Relaxed structures: Fm-3m K2Te(110) on Pm-3m CsPbCl3(110)

1 cell of K2Te(110) on 1 of CsPbCl3(110), with [1-10] along [001]; the film is strained by −2.2% and −2.2% in the plane and +1.9% along its normal. The learned potential PET-MAD placed the film on the substrate, for up to three pairs of terminations. DFT then relaxed up to 6 Å on each side of the interface, with the rest of the substrate held and the rest of the film rigid, and the same atoms of each slab alone.

The interface (15 Cl, 5 Cs, 14 K, 5 Pb and 7 Te atoms), relaxed in r2SCAN+rVV10:
46
Lattice="5.6251 0 0 0 7.9551 0 0 0 51.2" pbc="T T F"
Cl 2.805 6.743 6.881
Pb 2.804 4.307 7.975
Cl 5.623 4.157 8.407
Cs 5.62 0.031 8.482
Cl 2.805 1.853 9.894
Cl 2.815 5.548 10.358
Cl 0 0 12.036
Pb 2.813 0 12.036
Cs 0 3.978 12.036
Cl 2.813 1.989 14.025
Cl 2.813 5.966 14.025
Cs 0 0 16.014
Cl 0 3.978 16.014
Pb 2.813 3.978 16.014
Cl 2.813 1.989 18.003
Cl 2.813 5.966 18.003
Cl 0 0 19.991
Pb 2.813 0 19.991
Cs 0 3.978 19.991
Cl 2.814 2.046 22.017
Cl 2.839 5.982 22.022
Cs 5.618 7.938 23.322
Cl 0.079 4.416 24.433
Pb 2.887 3.64 24.512
Te 2.897 1.2 26.344
K 0.109 6.713 26.781
Cl 2.909 5.163 26.925
K 0.086 3.158 27.219
K 2.911 7.295 29.631
K 2.909 3.403 29.725
Te 0.098 5.339 29.93
Te 2.915 1.358 32.69
K 0.102 3.375 32.69
K 0.104 7.296 32.691
K 2.916 3.318 35.62
Te 0.103 5.336 35.619
K 2.914 7.353 35.619
Te 2.915 1.358 38.548
K 0.102 3.375 38.548
K 0.104 7.296 38.548
K 2.912 3.316 41.43
K 2.911 7.357 41.429
Te 0.096 5.337 41.522
Te 2.909 1.358 44.255
K 0.098 3.242 44.33
K 0.1 7.434 44.329

The strained slab of Fm-3m K2Te(110) alone (14 K and 7 Te atoms), relaxed in r2SCAN+rVV10:
21
Lattice="5.6251 0 0 0 7.9551 0 0 0 30.72" pbc="T T F"
Te 2.923 1.355 6.718
K 0.109 3.233 6.652
K 0.111 7.437 6.658
K 2.923 3.32 9.548
Te 0.108 5.334 9.467
K 2.923 7.349 9.547
Te 2.925 1.354 12.428
K 0.111 3.371 12.428
K 0.113 7.291 12.429
K 2.926 3.314 15.358
Te 0.112 5.331 15.357
K 2.924 7.349 15.357
Te 2.925 1.354 18.286
K 0.111 3.371 18.286
K 0.113 7.291 18.287
K 2.922 3.312 21.169
K 2.921 7.353 21.167
Te 0.105 5.333 21.26
Te 2.919 1.354 23.994
K 0.108 3.238 24.068
K 0.11 7.43 24.068
